Relaxed surfaces of BaPbS2 (I41/amd)

Miller indices refer to the conventional cell with roughly a = 6.2 Å, c = 12.3 Å. A slab's termination, or an adsorbate's site, needn't be the most stable one. Unless it was free, the lattice is the bulk crystal's, which may come from another functional.

A (001) slab (6 Ba, 6 Pb and 12 S atoms), relaxed in r2SCAN+rVV10 with the first 8 atoms held:
24
Lattice="6.177 0 0 0 6.177 0 0 0 31.3793" pbc="T T F"
Pb 0 0 14.149
S 3.089 0 14.064
Ba 3.089 3.089 14.149
S 0 3.089 14.233
S 0 0 17.146
Ba 3.089 0 17.231
Pb 0 3.089 17.231
S 3.089 3.089 17.315
Ba 0 0 7.889
S 0 3.089 7.992
S 3.089 0 8.121
Pb 3.089 3.089 8.182
Pb 3.089 0 10.95
S 3.089 3.089 10.928
S 0 0 11.047
Ba 0 3.089 11.062
Ba 0 0 20.318
S 0 3.089 20.332
Pb 3.089 3.089 20.429
S 3.089 0 20.452
Pb 3.089 0 23.198
S 3.089 3.089 23.258
S 0 0 23.387
Ba 0 3.089 23.49

A (100) slab (8 Ba, 8 Pb and 16 S atoms), relaxed in r2SCAN+rVV10 with the first 16 atoms held:
32
Lattice="6.177 0 0 0 12.3285 0 0 0 25.0656" pbc="T T F"
Pb 3.089 0 10.989
S 0 0.084 10.989
S 3.089 2.998 10.989
Pb 0 3.082 10.989
S 0 6.08 10.989
Ba 3.089 6.164 10.989
Ba 0 9.246 10.989
S 3.089 9.331 10.989
Ba 0 0 14.077
Ba 3.089 3.082 14.077
S 0 3.166 14.077
Pb 0 6.164 14.077
S 3.089 6.249 14.077
S 0 9.162 14.077
Pb 3.089 9.246 14.077
S 3.089 12.244 14.077
Ba 3.089 3.148 7.944
Ba 0 12.263 7.944
S 3.089 6.283 7.965
S 0 9.127 7.965
S 3.089 0.003 8.157
S 0 3.079 8.157
Pb 0 6.245 8.17
Pb 3.089 9.166 8.17
Pb 3.089 0.08 16.896
Pb 0 3.002 16.896
S 0 6.167 16.909
S 3.089 9.244 16.909
S 0 0.119 17.1
S 3.089 2.963 17.1
Ba 3.089 6.098 17.122
Ba 0 9.312 17.122

A (105) slab (10 Ba, 10 Pb and 20 S atoms), relaxed in r2SCAN+rVV10 with the first 16 atoms held:
40
Lattice="6.177 0 0 -3.0885 16.6275 0 0 0 26.8341" pbc="T T F"
Ba 3.089 11.45 11.413
S 0 11.481 11.492
Pb 3.089 1.702 11.986
S 0 1.733 12.064
S 3.089 8.55 12.48
Pb 0 8.582 12.558
S 0 15.43 13.053
Ba 3.089 15.461 13.131
Ba 3.089 5.713 13.703
S 0 5.744 13.782
Pb 0 12.593 14.276
S 3.089 12.624 14.354
Pb 0 2.845 14.848
S 3.089 2.813 14.77
S 0 9.693 15.343
Ba 3.089 9.724 15.421
S -0.425 3.3 7.997
Pb 3.175 3.165 8.294
S 3.104 10.075 8.641
Ba 0.025 10.279 8.627
Ba -0.028 0.531 9.103
S 3.065 0.539 9.267
Pb 2.994 7.661 9.818
S 0.177 7.615 9.873
S 2.775 14.318 10.303
Pb 0.098 14.467 10.498
Ba -0.035 4.599 10.679
S 3.064 4.328 10.827
S 0.024 0.219 16.007
Ba 0.035 16.575 16.155
Pb -0.098 6.707 16.336
S 3.402 6.856 16.531
Pb 3.183 13.513 17.016
S -0.177 13.56 16.961
S 0.023 4.008 17.567
Ba 3.117 4.016 17.731
Ba -0.025 10.896 18.207
S 3.073 11.099 18.193
Pb -0.087 1.382 18.54
S 3.514 1.246 18.837

A (101) slab (6 Ba, 6 Pb and 12 S atoms), relaxed in r2SCAN+rVV10 with the first 8 atoms held:
24
Lattice="6.177 0 0 -3.0885 6.8947 0 0 0 31.025" pbc="T T F"
Pb 0 2.744 13.423
S 3.089 2.82 13.46
S 0 5.424 14.766
Pb 3.089 5.5 14.803
S 0 1.285 16.146
Ba 3.089 1.361 16.184
Ba 0 4.116 17.565
S 3.089 4.192 17.602
S 3.089 5.647 8.028
Pb 0 5.552 8.202
S 3.089 1.129 9.21
Pb 0 1.04 9.319
Ba 3.089 3.973 10.509
S 0 4.182 10.646
S 0 0.039 12.005
Ba 0 6.891 12.055
Pb 3.089 6.766 18.949
S 3.089 0.013 19.027
S 0 2.655 20.436
Pb 3.089 2.644 20.511
S 3.089 5.508 21.61
Ba 0 5.505 21.655
Ba 0 1.238 23.033
S 3.089 1.391 23.039
